Relaxed surfaces of K2HgCl2F2 (I4/mmm)

Miller indices refer to the conventional cell with roughly a = 4.8 Å, c = 14.6 Å. A slab's termination, or an adsorbate's site, needn't be the most stable one. Unless it was free, the lattice is the bulk crystal's, which may come from another functional.

A (116) slab (12 Cl, 12 F, 6 Hg and 12 K atoms), relaxed in r2SCAN+rVV10 with the first 18 atoms held:
42
Lattice="6.6158 0 0 0 12.4521 0 0 0 29.5975" pbc="T T F"
K 3.308 2.712 12.345
F 1.654 5.133 12.801
F 4.962 5.133 12.801
K 0 7.553 13.256
Hg 0 3.815 13.8
Cl 3.308 7.985 13.825
Cl 3.308 12.097 13.774
K 0 0.076 14.343
F 1.654 2.497 14.799
F 4.962 2.497 14.799
K 3.308 4.917 15.254
Hg 3.308 1.178 15.798
Cl 0 5.348 15.823
Cl 0 9.461 15.773
K 3.308 9.892 16.341
F 1.654 12.312 16.797
F 4.962 12.312 16.797
K 0 2.281 17.252
Cl 6.568 7.696 7.866
K 3.417 7.636 8.483
F 2.429 9.739 9.256
Hg 0.265 9.148 9.75
Cl 3.325 4.804 9.844
K 6.562 5.342 10.497
F 4.914 7.786 10.78
F 1.377 7.468 11.012
K 3.45 10.018 11.477
Cl 6.609 10.6 11.653
Cl 6.606 2.28 11.818
Hg 3.305 6.442 11.788
Cl 3.299 2.713 17.78
Hg 6.613 11.003 17.81
Cl 3.302 6.845 17.945
K 0.142 7.427 18.12
F 4.685 9.977 18.585
F 1.606 9.659 18.817
K 3.255 12.103 19.101
Cl 0.018 0.189 19.753
Hg 3.573 8.298 19.848
F 5.736 7.706 20.342
K 0.109 9.809 21.115
Cl 3.26 9.749 21.731

A (001) slab (6 Cl, 6 F, 3 Hg and 6 K atoms), relaxed in r2SCAN+rVV10 with the first 7 atoms held:
21
Lattice="4.6781 0 0 0 4.6781 0 0 0 35.6814" pbc="T T F"
Cl 2.339 2.339 15.302
K 0 0 16.016
F 2.339 0 17.841
F 0 2.339 17.841
Hg 2.339 2.339 17.841
K 0 0 19.666
Cl 2.339 2.339 20.38
Cl 0 0 7.866
K 2.339 2.339 8.645
Hg 0 0 10.363
F 2.339 0 10.383
F 0 2.339 10.383
K 2.339 2.339 12.179
Cl 0 0 12.878
Cl 0 0 22.804
K 2.339 2.339 23.502
Hg 0 0 25.319
F 2.339 0 25.298
F 0 2.339 25.298
K 2.339 2.339 27.037
Cl 0 0 27.815
